Relaxed structures: Fm-3m CeO2(110) on F-43m ZnSe(110)

1 cell of CeO2(110) on 1 of ZnSe(110), with [1-10] along [1-10]; the film is strained by +4.1% and +4.1% in the plane and −3.4% along its normal. The learned potential PET-MAD placed the film on the substrate, for up to three pairs of terminations. DFT then relaxed up to 6 Å on each side of the interface, with the rest of the substrate held and the rest of the film rigid, and the same atoms of each slab alone.

The strained slab of Fm-3m CeO2(110) alone (10 Ce and 20 O atoms), relaxed in r2SCAN+rVV10:
30
Lattice="3.9914 0 0 0 5.6447 0 0 0 30.24" pbc="T T F"
O 3.965 2.176 6.855
O 3.963 4.803 6.851
Ce 2.12 3.502 6.989
Ce 0.006 0.682 8.534
O 2.011 2.107 8.649
O 2.01 4.914 8.645
O 0.01 2.092 10.508
O 0.009 4.907 10.506
Ce 1.997 3.509 10.553
Ce 0.007 0.688 12.348
O 2.003 2.1 12.348
O 2.003 4.922 12.348
O 0.007 2.1 14.2
Ce 2.003 3.511 14.2
O 0.007 4.922 14.2
Ce 0.007 0.688 16.052
O 2.003 2.1 16.052
O 2.003 4.922 16.052
O 0.007 2.1 17.903
Ce 2.003 3.511 17.903
O 0.007 4.922 17.903
Ce 0.008 0.687 19.68
O 2.002 2.085 19.737
O 2.004 4.92 19.734
O 0.005 2.09 21.587
O 0.011 4.923 21.584
Ce 2.003 3.501 21.733
Ce 0.017 0.675 23.232
O 1.996 1.957 23.359
O 2.007 5.005 23.361
